Relaxed structures from a DFT study of N on P's site at the intrinsic stacking fault on (111) in GaP (F-43m)

They can include metastable forms, forms that only their symmetry keeps from distorting, and reference structures, such as a clean host or a free molecule. Many lattices were held, and may come from another functional. Learned potentials proposed many of the starting structures, and made any amorphous part.

A periodic cell with the fault and a point defect at one site (96 Ga, 1 N and 95 P atoms), relaxed in r2SCAN:
192
Lattice="11.5961 -6.695 0 0 13.3901 0 0 0 25.2799" pbc="T T T"
P 7.731 0 2.348
P 3.865 6.695 2.348
P 5.809 -3.354 2.363
P 9.665 -3.348 2.36
P 0 0 2.357
P 3.864 -0.002 2.36
P 1.931 3.347 2.36
P 5.787 3.341 2.363
P 9.662 3.349 2.36
P 0 6.707 2.363
P 7.732 6.693 2.36
P 1.934 10.044 2.36
Ga 5.801 -1.118 3.143
Ga 9.664 -1.112 3.143
Ga 7.727 2.23 3.143
Ga 1.932 5.583 3.143
Ga 5.795 5.577 3.143
Ga 3.869 8.925 3.143
Ga 7.743 -4.47 3.167
Ga 1.93 -1.115 3.154
Ga 0 2.229 3.154
Ga 3.854 2.225 3.166
Ga 9.666 5.58 3.154
Ga 0 8.94 3.166
P 7.754 -4.477 5.544
P 1.931 -1.115 5.527
P 5.803 -1.12 5.51
P 9.665 -1.11 5.51
P 0 2.229 5.527
P 3.843 2.218 5.544
P 7.725 2.229 5.51
P 1.932 5.585 5.51
P 5.794 5.575 5.51
P 9.666 5.58 5.527
P 3.872 8.924 5.51
P 0 8.952 5.544
Ga 3.87 -2.234 6.298
Ga 7.738 -2.234 6.304
Ga 5.794 1.11 6.304
Ga 9.662 1.122 6.304
Ga 0 4.468 6.298
Ga 3.859 4.461 6.304
Ga 7.727 4.461 6.298
Ga 1.935 7.817 6.304
Ga 5.803 7.805 6.304
Ga 9.693 -5.596 6.357
Ga 1.905 1.099 6.357
Ga 0.001 11.191 6.357
P 9.707 -5.604 8.747
P 3.871 -2.235 8.659
P 7.739 -2.232 8.67
P 1.891 1.091 8.747
P 5.796 1.109 8.67
P 9.661 1.121 8.67
P 0.001 4.468 8.659
P 3.859 4.463 8.67
P 7.727 4.46 8.659
P 1.937 7.816 8.67
P 5.803 7.804 8.67
P 0.001 11.207 8.747
Ga 5.804 -3.351 9.451
Ga 9.672 -3.349 9.462
Ga 3.862 -0.007 9.462
Ga 7.732 -0.001 9.466
Ga 1.926 3.346 9.463
Ga 5.794 3.344 9.451
Ga 9.661 3.354 9.462
Ga 0.001 6.7 9.451
Ga 3.867 6.694 9.466
Ga 7.736 6.688 9.463
Ga 1.937 10.049 9.462
Ga 0.001 0 9.772
P 5.812 -3.356 11.825
P 9.715 -3.419 11.832
N 0 -0.001 11.84
P 3.779 -0.009 11.832
P 7.732 -0.001 11.843
P 1.883 3.276 11.832
P 5.786 3.339 11.825
P 9.701 3.426 11.832
P 0.001 6.71 11.825
P 3.866 6.694 11.843
P 7.818 6.686 11.832
P 1.897 10.121 11.832
Ga 9.913 -5.723 12.527
Ga 1.684 0.971 12.526
Ga 0.001 11.445 12.527
Ga 7.765 -2.269 12.623
Ga 3.875 -2.237 12.614
Ga 5.75 1.104 12.623
Ga 9.679 1.163 12.623
Ga 3.833 4.426 12.623
Ga 0.001 4.473 12.614
Ga 7.723 4.457 12.614
Ga 5.847 7.799 12.623
Ga 1.919 7.858 12.623
P 9.712 -5.607 14.934
P 1.886 1.088 14.933
P 0.001 11.213 14.934
P 3.876 -2.237 14.99
P 7.742 -2.24 14.996
P 5.786 1.111 14.996
P 9.666 1.129 14.996
P 0.001 4.474 14.989
P 3.856 4.455 14.996
P 7.723 4.458 14.99
P 1.932 7.824 14.996
P 5.811 7.805 14.996
Ga 5.806 -3.352 15.787
Ga 9.679 -3.371 15.757
Ga 0.001 0 15.839
Ga 3.839 -0.001 15.757
Ga 7.732 0 15.778
Ga 1.919 3.324 15.757
Ga 5.792 3.343 15.787
Ga 9.678 3.371 15.757
Ga 0.001 6.703 15.787
Ga 3.866 6.695 15.778
Ga 7.759 6.694 15.757
Ga 1.921 10.066 15.757
P 9.667 -3.359 18.134
P 3.855 0.003 18.134
P 7.731 0 18.146
P 1.93 3.336 18.134
P 9.672 3.356 18.134
P 3.866 6.695 18.146
P 7.742 6.698 18.134
P 1.925 10.051 18.134
P 5.799 -3.348 18.153
P 0 0 18.189
P 5.798 3.347 18.152
P 0 6.695 18.153
Ga 7.735 -4.466 18.938
Ga 5.792 -1.111 18.931
Ga 9.663 -1.124 18.931
Ga 3.862 2.229 18.938
Ga 7.739 2.235 18.931
Ga 1.934 5.571 18.931
Ga 5.805 5.584 18.931
Ga 0.001 8.931 18.938
Ga 3.859 8.93 18.931
Ga 1.938 -1.119 18.953
Ga 0.001 2.237 18.953
Ga 9.66 5.576 18.953
P 7.732 -4.464 21.308
P 1.936 -1.118 21.32
P 5.796 -1.115 21.305
P 9.664 -1.119 21.305
P 0 2.235 21.32
P 3.864 2.231 21.308
P 7.733 2.233 21.305
P 1.932 5.577 21.305
P 5.8 5.58 21.305
P 9.66 5.577 21.32
P 0 8.928 21.308
P 3.863 8.928 21.305
Ga 9.663 -5.579 22.107
Ga 3.869 -2.234 22.109
Ga 7.73 -2.232 22.098
Ga 1.934 1.116 22.107
Ga 5.799 1.116 22.098
Ga 9.664 1.115 22.098
Ga 0 4.467 22.109
Ga 3.866 4.464 22.098
Ga 7.728 4.461 22.109
Ga 1.933 7.81 22.098
Ga 5.798 7.811 22.098
Ga 0 11.157 22.107
P 9.663 -5.579 24.476
P 3.869 -2.234 24.48
P 7.731 -2.233 24.47
P 1.933 1.116 24.476
P 5.797 1.115 24.47
P 9.663 1.117 24.47
P 0 4.468 24.48
P 3.864 4.462 24.47
P 7.726 4.461 24.48
P 1.932 7.812 24.47
P 5.799 7.81 24.47
P 0 11.158 24.476
Ga 5.804 -3.351 25.271
Ga 9.663 -3.347 25.268
Ga 0 0 25.267
Ga 3.865 0 25.268
Ga 7.731 0 25.26
Ga 1.932 3.348 25.268
Ga 5.792 3.344 25.27
Ga 9.663 3.347 25.268
Ga 0 6.702 25.27
Ga 3.865 6.695 25.26
Ga 7.73 6.695 25.268
Ga 1.933 10.042 25.268

A periodic cell with the fault and a point defect at one site (96 Ga, 1 N and 95 P atoms), relaxed in r2SCAN:
192
Lattice="11.5961 -6.695 0 0 13.3901 0 0 0 25.2799" pbc="T T T"
P 9.662 -3.348 2.344
P 3.865 -0.001 2.35
P 1.932 3.347 2.349
P 5.799 3.347 2.344
P 1.932 10.04 2.344
P -0.001 13.389 2.35
P 5.8 -3.349 2.352
P 7.732 -0.003 2.352
P 9.661 3.346 2.352
P 0 6.696 2.352
P 3.864 6.696 2.352
P 7.729 6.692 2.352
Ga 7.733 -4.466 3.144
Ga 11.594 -4.463 3.14
Ga 5.798 -1.117 3.143
Ga 9.666 -1.119 3.145
Ga 3.866 2.231 3.139
Ga 7.727 2.229 3.145
Ga 1.932 5.578 3.143
Ga 5.795 5.576 3.145
Ga 9.663 5.578 3.143
Ga 0 8.929 3.144
Ga 3.865 8.929 3.145
Ga 1.932 12.272 3.14
P 7.736 -4.467 5.516
P 5.798 -1.117 5.512
P 9.669 -1.12 5.516
P -0.001 2.231 5.511
P 3.865 2.231 5.511
P 7.724 2.228 5.516
P 1.932 5.579 5.512
P 5.792 5.575 5.516
P 9.663 5.578 5.512
P -0.001 8.932 5.516
P 3.865 8.932 5.516
P 1.932 12.273 5.511
Ga 3.865 -2.224 6.314
Ga 7.732 -2.233 6.301
Ga 1.933 1.115 6.298
Ga 5.79 1.11 6.314
Ga 9.663 1.115 6.301
Ga 0.007 4.458 6.314
Ga 3.857 4.459 6.314
Ga 7.73 4.462 6.301
Ga 1.933 7.811 6.301
Ga 5.798 7.81 6.301
Ga 9.67 7.806 6.314
Ga -0.001 11.166 6.314
P 9.678 -5.585 8.687
P 3.863 -2.216 8.687
P 7.728 -2.231 8.667
P 1.932 1.115 8.67
P 5.783 1.11 8.687
P 9.663 1.116 8.668
P 0.012 4.453 8.687
P 3.853 4.453 8.687
P 7.732 4.464 8.667
P 1.932 7.808 8.667
P 5.798 7.811 8.668
P 0.002 11.174 8.687
Ga 5.794 -3.346 9.464
Ga 9.661 -3.346 9.46
Ga 0.025 0.014 9.515
Ga 3.84 0.014 9.515
Ga 7.727 0.002 9.463
Ga 1.932 3.318 9.515
Ga 5.8 3.349 9.461
Ga 9.667 3.349 9.464
Ga -0.001 6.691 9.464
Ga 3.865 6.691 9.463
Ga 7.734 6.697 9.464
Ga 1.933 10.039 9.46
P 5.793 -3.345 11.841
P 9.659 -3.344 11.833
P 7.727 0.004 11.841
P 5.802 3.35 11.833
P 9.669 3.35 11.841
P -0.001 6.69 11.841
P 3.866 6.689 11.841
P 7.735 6.699 11.841
P 1.933 10.038 11.833
P 0.041 0.024 11.917
P 3.824 0.024 11.917
P 1.932 3.301 11.916
Ga 9.666 -5.572 12.637
Ga 7.727 -2.229 12.629
Ga 11.592 -2.237 12.637
Ga 5.795 1.123 12.637
Ga 9.663 1.117 12.635
Ga 3.869 4.457 12.637
Ga 7.734 4.466 12.63
Ga 1.933 7.807 12.629
Ga 5.798 7.811 12.635
Ga 0.008 11.158 12.637
Ga 3.858 11.158 12.637
Ga 1.933 1.117 12.936
P 9.749 -5.569 15.006
P 3.816 -2.161 15.006
P 7.719 -2.224 15.005
N 1.934 1.116 15.005
P 5.714 1.126 15.006
P 9.664 1.117 15.01
P 0.036 4.386 15.006
P 3.831 4.385 15.006
P 7.744 4.471 15.005
P 1.933 7.798 15.005
P 5.799 7.811 15.01
P 0.052 11.229 15.006
Ga 0.248 0.144 15.689
Ga 3.619 0.144 15.689
Ga 1.934 3.062 15.689
Ga 5.764 -3.314 15.789
Ga 9.657 -3.342 15.79
Ga 7.685 0.015 15.789
Ga 5.806 3.352 15.79
Ga 9.7 3.382 15.789
Ga 0.012 6.649 15.789
Ga 3.855 6.649 15.789
Ga 7.778 6.71 15.789
Ga 1.934 10.035 15.79
P 0.049 0.028 18.083
P 3.82 0.028 18.084
P 1.934 3.294 18.084
P 5.789 -3.343 18.151
P 9.667 -3.347 18.157
P 7.724 0.008 18.151
P 5.797 3.347 18.157
P 9.676 3.352 18.151
P -0.001 6.686 18.151
P 3.869 6.685 18.151
P 7.741 6.703 18.151
P 1.934 10.046 18.157
Ga 7.731 -4.454 18.941
Ga 1.934 -1.105 18.944
Ga 5.767 -1.096 18.893
Ga 9.657 -1.117 18.941
Ga 0.01 2.228 18.943
Ga 3.858 2.227 18.943
Ga 7.734 2.241 18.941
Ga 1.934 5.543 18.893
Ga 5.807 5.578 18.941
Ga 9.698 5.599 18.893
Ga 0.008 8.923 18.941
Ga 3.861 8.922 18.941
P 7.728 -4.46 21.309
P 1.933 -1.114 21.31
P 5.782 -1.106 21.277
P 9.66 -1.114 21.309
P 0.002 2.231 21.31
P 3.865 2.231 21.309
P 7.735 2.235 21.309
P 1.933 5.56 21.276
P 5.803 5.581 21.309
P 9.681 5.589 21.276
P 0.002 8.923 21.309
P 3.866 8.922 21.309
Ga 9.664 -5.579 22.095
Ga 3.866 -2.232 22.095
Ga 7.718 -2.223 22.084
Ga 1.934 1.116 22.103
Ga 5.799 1.116 22.095
Ga 9.664 1.116 22.102
Ga 0 4.463 22.095
Ga 3.866 4.463 22.095
Ga 7.746 4.472 22.084
Ga 1.934 7.795 22.084
Ga 5.799 7.811 22.102
Ga 0.001 11.158 22.095
P 3.867 -2.233 24.465
P 7.725 -2.229 24.459
P 1.933 1.115 24.472
P 5.799 1.114 24.465
P 9.664 1.115 24.471
P 0 4.464 24.465
P 3.865 4.464 24.465
P 7.737 4.466 24.458
P 1.933 7.803 24.459
P 5.798 7.81 24.471
P 9.663 7.809 24.465
P -0.001 11.158 24.466
Ga 5.798 -3.348 25.262
Ga 9.66 -3.346 25.251
Ga 3.866 -0.001 25.26
Ga 7.731 -0.001 25.261
Ga 1.933 3.348 25.259
Ga 5.802 3.349 25.251
Ga 9.664 3.347 25.261
Ga 0.001 6.694 25.261
Ga 3.865 6.694 25.261
Ga 7.731 6.694 25.261
Ga 1.933 10.038 25.252
Ga -0.001 13.389 25.26

A periodic cell with the fault and a point defect at one site (96 Ga, 1 N and 95 P atoms), relaxed in r2SCAN:
192
Lattice="11.5961 -6.695 0 0 13.3901 0 0 0 25.2799" pbc="T T T"
Ga 9.673 -3.354 0.011
Ga 5.786 3.341 0.011
Ga 1.932 10.055 0.011
P 9.684 -3.36 2.388
P 5.801 -3.348 2.357
P 0.001 0.001 2.368
P 3.863 0.001 2.368
P 7.733 -0.003 2.357
P 1.932 3.345 2.368
P 5.776 3.335 2.388
P 9.659 3.347 2.357
P 0.001 6.699 2.357
P 3.863 6.699 2.357
P 7.727 6.692 2.357
P 1.932 10.068 2.388
Ga 5.799 -1.116 3.147
Ga 9.667 -1.117 3.149
Ga 7.727 2.229 3.149
Ga 11.594 2.236 3.149
Ga 1.932 5.581 3.147
Ga 5.793 5.578 3.149
Ga 9.661 5.579 3.147
Ga 3.866 8.931 3.149
Ga 7.733 8.924 3.149
Ga 1.932 -1.082 3.197
Ga 0.029 2.215 3.197
Ga 3.835 2.215 3.197
P 7.73 -4.464 5.515
P 5.792 -1.112 5.511
P 9.665 -1.115 5.515
P 7.73 2.231 5.515
P 1.932 5.572 5.511
P 5.796 5.58 5.515
P 9.669 5.583 5.512
P -0.001 8.927 5.515
P 3.867 8.928 5.515
P 1.932 -1.064 5.587
P 0.045 2.206 5.587
P 3.82 2.206 5.587
Ga 9.668 -5.571 6.302
Ga 7.725 -2.227 6.291
Ga 11.592 -2.24 6.302
Ga 5.793 1.124 6.302
Ga 9.663 1.116 6.307
Ga 3.869 4.455 6.302
Ga 7.736 4.467 6.291
Ga 1.933 7.805 6.291
Ga 5.798 7.811 6.307
Ga 0.009 11.159 6.302
Ga 3.856 11.16 6.302
Ga 1.932 1.116 6.609
P 9.748 -5.576 8.66
P 3.821 -2.159 8.66
P 7.72 -2.225 8.654
N 1.931 1.116 8.669
P 5.713 1.119 8.66
P 9.664 1.116 8.672
P 0.04 4.389 8.66
P 3.825 4.388 8.66
P 7.742 4.47 8.654
P 1.933 7.798 8.654
P 5.798 7.812 8.672
P 0.045 11.231 8.66
Ga 9.66 -3.345 9.435
Ga 0.247 0.143 9.357
Ga 3.617 0.144 9.357
Ga 1.933 3.062 9.357
Ga 5.803 3.35 9.435
Ga 1.933 10.038 9.435
Ga 5.767 -3.311 9.45
Ga 7.685 0.01 9.45
Ga 9.695 3.384 9.451
Ga 0.016 6.651 9.45
Ga 3.85 6.65 9.451
Ga 7.777 6.704 9.451
P 5.79 -3.34 11.824
P 9.657 -3.342 11.813
P 0.049 0.028 11.763
P 3.818 0.028 11.763
P 7.72 0.005 11.824
P 1.934 3.293 11.763
P 5.807 3.352 11.813
P 9.674 3.355 11.824
P 0.003 6.684 11.824
P 3.865 6.683 11.824
P 7.743 6.7 11.824
P 1.934 10.034 11.813
Ga 9.691 -5.579 12.588
Ga 3.853 -2.209 12.588
Ga 7.727 -2.228 12.618
Ga 5.772 1.116 12.588
Ga 9.664 1.116 12.613
Ga 0.014 4.441 12.588
Ga 3.853 4.441 12.589
Ga 7.737 4.467 12.618
Ga 1.934 7.805 12.618
Ga 5.799 7.811 12.613
Ga 0.014 11.181 12.588
Ga 1.934 1.116 12.674
P 9.674 -5.583 14.976
P 3.866 -2.221 14.976
P 7.734 -2.233 14.995
P 1.934 1.116 15.034
P 5.79 1.112 14.976
P 9.665 1.116 14.992
P 0.01 4.458 14.977
P 3.858 4.457 14.976
P 7.73 4.462 14.995
P 1.934 7.814 14.995
P 5.799 7.811 14.992
P 0.003 11.169 14.976
Ga 9.672 -3.351 15.775
Ga 5.796 -3.344 15.781
Ga 3.871 -0.002 15.8
Ga 7.727 0.002 15.779
Ga 5.792 3.344 15.776
Ga 1.934 3.353 15.8
Ga 9.669 3.352 15.779
Ga 0.003 6.69 15.781
Ga 3.866 6.69 15.779
Ga 7.738 6.697 15.779
Ga 11.593 6.693 15.8
Ga 1.934 10.052 15.775
P 9.666 -3.349 18.147
P 5.797 3.346 18.147
P 1.934 10.045 18.147
P 5.797 -3.346 18.152
P 3.869 -0.002 18.166
P 7.73 0.001 18.151
P 9.666 3.349 18.151
P 1.933 3.351 18.166
P 0.001 6.693 18.152
P 3.866 6.693 18.151
P 7.734 6.696 18.151
P 11.594 6.693 18.165
Ga 7.733 -4.462 18.942
Ga 9.664 -1.117 18.942
Ga 7.731 2.233 18.941
Ga 5.8 5.579 18.942
Ga 0.002 8.927 18.942
Ga 3.865 8.927 18.942
Ga 1.934 -1.118 18.95
Ga 5.802 -1.117 18.954
Ga -0.001 2.233 18.95
Ga 3.868 2.233 18.95
Ga 1.934 5.583 18.954
Ga 9.661 5.577 18.954
P 7.732 -4.463 21.314
P 1.932 -1.117 21.32
P 5.802 -1.118 21.325
P 9.664 -1.117 21.314
P -0.001 2.232 21.32
P 3.866 2.232 21.32
P 7.729 2.231 21.314
P 1.933 5.584 21.325
P 5.797 5.578 21.314
P 9.659 5.577 21.325
P 0.001 8.928 21.314
P 3.865 8.928 21.314
Ga 9.663 -5.579 22.113
Ga 3.865 -2.232 22.112
Ga 7.737 -2.235 22.115
Ga 1.933 1.116 22.109
Ga 5.799 1.116 22.112
Ga 9.663 1.116 22.104
Ga 0 4.463 22.112
Ga 3.866 4.464 22.112
Ga 7.725 4.46 22.115
Ga 1.933 7.817 22.115
Ga 5.798 7.811 22.104
Ga 0 11.158 22.113
P 9.664 -5.581 24.484
P 3.865 -2.23 24.484
P 7.74 -2.237 24.487
P 1.932 1.116 24.479
P 5.796 1.114 24.484
P 9.663 1.116 24.474
P 0 4.463 24.484
P 3.863 4.463 24.484
P 7.72 4.457 24.487
P 11.595 4.465 24.484
P 1.932 7.822 24.487
P 5.797 7.811 24.474
Ga 5.8 -3.348 25.269
Ga 0.002 0.001 25.276
Ga 3.862 0.001 25.276
Ga 7.732 -0.002 25.269
Ga 1.932 3.345 25.276
Ga 9.66 3.347 25.269
Ga 0 6.698 25.269
Ga 3.864 6.698 25.269
Ga 7.728 6.693 25.269

A periodic cell with the fault and a point defect at one site (96 Ga, 1 N and 95 P atoms), relaxed in r2SCAN:
192
Lattice="11.5961 -6.695 0 0 13.3901 0 0 0 25.2799" pbc="T T T"
P 5.792 -3.344 2.334
P 9.664 -3.347 2.341
P 0 0 2.348
P 3.867 -0.001 2.341
P 7.731 0 2.348
P 1.933 3.348 2.341
P 9.663 3.347 2.341
P 5.805 3.351 2.334
P 0 6.687 2.334
P 3.866 6.695 2.348
P 7.73 6.694 2.341
P 1.934 10.042 2.341
Ga 7.728 -4.461 3.127
Ga 1.934 -1.117 3.136
Ga 5.798 -1.116 3.138
Ga 9.665 -1.117 3.138
Ga 0.001 2.233 3.136
Ga 3.87 2.234 3.127
Ga 7.731 2.233 3.138
Ga 1.932 5.579 3.138
Ga 5.8 5.579 3.138
Ga 9.663 5.578 3.136
Ga 0 8.922 3.127
Ga 3.866 8.928 3.138
P 7.73 -4.462 5.5
P 1.934 -1.116 5.506
P 5.799 -1.118 5.509
P 9.666 -1.115 5.509
P 0.001 2.233 5.506
P 3.868 2.233 5.5
P 7.73 2.233 5.509
P 1.932 5.58 5.509
P 5.799 5.577 5.509
P 9.664 5.579 5.506
P 0.001 8.925 5.5
P 3.868 8.928 5.509
Ga 9.663 -5.578 6.294
Ga 3.865 -2.23 6.304
Ga 7.734 -2.233 6.299
Ga 1.935 1.117 6.294
Ga 5.797 1.115 6.299
Ga 9.664 1.119 6.299
Ga 0.001 4.462 6.304
Ga 3.864 4.462 6.299
Ga 7.733 4.465 6.304
Ga 1.934 7.814 6.299
Ga 5.801 7.81 6.299
Ga 0.001 11.157 6.294
P 9.665 -5.579 8.664
P 3.863 -2.23 8.675
P 7.735 -2.234 8.669
P 1.933 1.116 8.664
P 5.795 1.115 8.669
P 9.665 1.12 8.669
P 0.001 4.46 8.675
P 3.863 4.461 8.669
P 7.735 4.465 8.675
P 1.933 7.815 8.669
P 5.803 7.81 8.669
P 0.001 11.159 8.664
Ga 9.665 -3.354 9.475
Ga 5.799 -3.347 9.463
Ga 0.001 0 9.457
Ga 3.86 0.003 9.475
Ga 7.732 0 9.46
Ga 1.933 3.341 9.475
Ga 5.799 3.348 9.463
Ga 9.67 3.352 9.475
Ga 0.001 6.695 9.463
Ga 3.866 6.695 9.46
Ga 7.738 6.698 9.475
Ga 1.928 10.047 9.475
P 5.798 -3.347 11.841
P 0.001 0 11.839
P 7.732 0 11.839
P 5.8 3.348 11.841
P 0.001 6.694 11.841
P 3.866 6.695 11.839
P 9.666 -3.363 11.859
P 3.852 0.006 11.86
P 1.932 3.332 11.86
P 9.676 3.357 11.86
P 7.745 6.701 11.859
P 1.921 10.051 11.859
Ga 3.865 -2.231 12.641
Ga 7.733 -2.233 12.637
Ga 5.797 1.115 12.637
Ga 9.665 1.118 12.637
Ga 0.001 4.462 12.641
Ga 3.864 4.462 12.637
Ga 7.732 4.464 12.641
Ga 1.933 7.813 12.637
Ga 5.801 7.81 12.637
Ga 9.689 -5.594 12.685
Ga 1.908 1.101 12.685
Ga 0.001 11.187 12.685
P 3.86 -2.228 15.016
P 7.731 -2.233 15.014
P 5.798 1.117 15.014
P 9.666 1.116 15.014
P 0.001 4.456 15.016
P 3.867 4.462 15.014
P 7.738 4.467 15.016
P 1.932 7.81 15.014
P 5.799 7.812 15.014
P 9.708 -5.605 15.084
P 1.89 1.09 15.084
P 0.001 11.209 15.084
Ga 9.659 -3.355 15.804
Ga 5.793 -3.344 15.798
Ga 3.863 0.008 15.804
Ga 7.732 0 15.804
Ga 1.939 3.339 15.804
Ga 9.674 3.346 15.804
Ga 5.805 3.351 15.798
Ga 0.001 6.688 15.798
Ga 3.866 6.695 15.804
Ga 7.735 6.704 15.804
Ga 1.924 10.041 15.804
Ga 0.001 0 16.101
P 9.703 -3.423 18.162
P 5.789 -3.343 18.162
N 0.002 -0.001 18.16
P 3.781 0.003 18.162
P 7.731 0 18.169
P 1.894 3.272 18.162
P 5.808 3.352 18.163
P 9.71 3.419 18.162
P 0 6.683 18.163
P 3.866 6.694 18.169
P 7.816 6.698 18.162
P 1.888 10.113 18.162
Ga 1.686 -0.974 18.847
Ga 0.001 1.944 18.846
Ga 9.912 5.722 18.846
Ga 7.729 -4.463 18.94
Ga 9.676 -1.162 18.945
Ga 5.753 -1.105 18.945
Ga 3.868 2.232 18.94
Ga 7.765 2.265 18.945
Ga 1.921 5.533 18.945
Ga 5.844 5.591 18.945
Ga 0.001 8.924 18.94
Ga 3.833 8.959 18.945
P 1.886 -1.089 21.241
P 0 2.177 21.24
P 9.71 5.606 21.24
P 7.733 -4.465 21.31
P 5.79 -1.11 21.307
P 9.662 -1.127 21.307
P 3.863 2.23 21.31
P 7.741 2.235 21.307
P 1.935 5.568 21.307
P 5.806 5.585 21.307
P 0 8.929 21.31
P 3.856 8.93 21.307
Ga 3.834 -2.214 22.05
Ga 0 4.426 22.049
Ga 7.763 4.481 22.049
Ga 9.672 -5.584 22.099
Ga 7.724 -2.235 22.097
Ga 1.925 1.111 22.099
Ga 5.8 1.123 22.097
Ga 9.67 1.11 22.097
Ga 3.873 4.46 22.097
Ga 1.926 7.805 22.097
Ga 5.797 7.818 22.097
Ga 0 11.167 22.099
P 3.848 -2.222 24.433
P 0 4.443 24.432
P 7.748 4.473 24.432
P 9.665 -5.58 24.465
P 7.727 -2.231 24.465
P 1.932 1.115 24.465
P 5.801 1.119 24.465
P 9.664 1.111 24.465
P 3.869 4.464 24.465
P 1.931 7.806 24.465
P 5.795 7.813 24.465
P 0 11.16 24.465
Ga 5.784 -3.34 25.24
Ga 5.812 3.355 25.24
Ga 0 6.678 25.24
Ga 9.663 -3.348 25.251
Ga 0 0 25.26
Ga 3.865 0 25.251
Ga 7.731 0 25.258
Ga 1.933 3.347 25.251
Ga 9.664 3.347 25.251
Ga 3.865 6.695 25.258
Ga 7.731 6.695 25.251
Ga 1.932 10.042 25.251
